Relaxed surfaces of Ni2GaAl (Fm-3m)

Miller indices refer to the conventional cell with roughly a = 5.7 Å. A slab's termination, or an adsorbate's site, needn't be the most stable one. Unless it was free, the lattice is the bulk crystal's, which may come from another functional.

A (110) slab (7 Al, 7 Ga and 14 Ni atoms), relaxed in r2SCAN:
28
Lattice="4.0568 0 0 0 5.7372 0 0 0 26.1504" pbc="T T F"
Ga 0 0 6.849
Al 0 2.869 6.917
Ni 2.028 1.416 7.095
Ni 2.028 4.321 7.095
Al 2.028 0 9.018
Ni 0 1.431 9.044
Ga 2.028 2.869 9.005
Ni 0 4.306 9.044
Ni 2.028 1.438 11.032
Ni 2.028 4.299 11.032
Ga 0 0 11.056
Al 0 2.869 11.054
Al 2.028 0 13.075
Ni 0 1.432 13.075
Ga 2.028 2.869 13.075
Ni 0 4.305 13.075
Ga 0 0 15.094
Ni 2.028 1.438 15.119
Al 0 2.869 15.096
Ni 2.028 4.299 15.119
Al 2.028 0 17.132
Ni 0 1.431 17.106
Ga 2.028 2.869 17.146
Ni 0 4.306 17.106
Ni 2.028 1.416 19.056
Ni 2.028 4.321 19.056
Al 0 2.869 19.233
Ga 0 0 19.302

A (331) slab (16 Al, 16 Ga and 32 Ni atoms), relaxed in r2SCAN:
64
Lattice="4.0568 0 0 0 17.6832 0 0 0 24.5096" pbc="T T F"
Al 0 2.692 7.127
Ni 2.028 1.299 7.511
Ga 0 17.614 7.523
Ga 2.028 8.792 7.552
Ni 0 10.036 7.6
Ni 0 7.46 8.099
Ni 2.028 16.331 8.105
Al 2.028 6.047 8.172
Al 0 14.91 8.23
Ni 0 4.721 8.635
Ni 2.028 13.586 8.724
Ga 2.028 3.316 8.829
Ga 0 12.145 8.756
Ni 2.028 10.78 9.199
Ni 0 1.864 9.4
Al 2.028 0.461 9.688
Al 0 9.3 9.71
Ni 2.028 7.886 9.98
Ni 0 16.748 9.994
Ga 0 6.522 10.291
Ga 2.028 15.361 10.297
Ni 2.028 5.106 10.564
Ni 0 13.925 10.609
Al 0 3.734 10.917
Al 2.028 12.544 10.91
Ni 2.028 2.338 11.258
Ni 0 11.194 11.254
Ga 0 0.921 11.642
Ga 2.028 9.797 11.554
Ni 0 8.388 11.959
Ni 2.028 17.211 11.952
Al 2.028 6.991 12.253
Al 0 15.811 12.256
Ni 0 5.591 12.558
Ni 2.028 14.414 12.55
Ga 2.028 4.198 12.867
Ga 0 13.005 12.956
Ni 0 2.781 13.251
Ni 2.028 11.608 13.255
Al 2.028 1.384 13.592
Al 0 10.258 13.599
Ni 0 0.013 13.946
Ni 2.028 8.877 13.901
Ga 0 7.441 14.213
Ga 2.028 16.28 14.219
Ni 2.028 6.054 14.516
Ni 0 14.916 14.529
Al 0 4.658 14.822
Al 2.028 13.502 14.8
Ni 2.028 3.255 15.11
Ni 0 12.022 15.311
Ga 0 1.803 15.681
Ni 0 9.216 15.785
Ga 2.028 10.657 15.754
Ni 2.028 0.398 15.874
Al 2.028 7.892 16.28
Al 0 16.755 16.338
Ni 0 6.471 16.404
Ni 2.028 15.342 16.411
Ni 2.028 12.766 16.91
Ni 0 3.82 16.999
Ga 2.028 5.188 16.986
Ga 0 14.01 16.958
Al 2.028 2.426 17.383

A (211) slab (9 Al, 9 Ga and 18 Ni atoms), relaxed in r2SCAN:
36
Lattice="4.0568 0 0 0 9.9371 0 0 0 23.3488" pbc="T T F"
Ga 2.028 3.36 6.983
Al 2.028 8.304 7.026
Ni 2.028 0.946 7.206
Ni 2.028 5.87 7.198
Al 0 4.951 8.014
Ga 0 9.922 7.952
Ni 0 2.453 8.15
Ni 0 7.422 8.128
Ni 2.028 4.169 9.346
Ni 2.028 9.15 9.337
Al 2.028 1.688 9.388
Ga 2.028 6.657 9.383
Ni 0 0.795 10.509
Ga 0 3.297 10.479
Ni 0 5.764 10.501
Al 0 8.275 10.472
Ga 2.028 0 11.674
Ni 2.028 2.487 11.68
Al 2.028 4.969 11.674
Ni 2.028 7.45 11.669
Ni 0 4.173 12.848
Ni 0 9.142 12.84
Al 0 1.662 12.877
Ga 0 6.64 12.87
Ni 2.028 0.788 14.012
Ga 2.028 3.281 13.966
Ni 2.028 5.768 14.003
Al 2.028 8.249 13.961
Ni 0 2.515 15.221
Ni 0 7.484 15.199
Al 0 4.986 15.334
Ga 0 0.015 15.397
Ni 2.028 8.991 16.143
Ni 2.028 4.067 16.151
Al 2.028 1.633 16.323
Ga 2.028 6.577 16.366
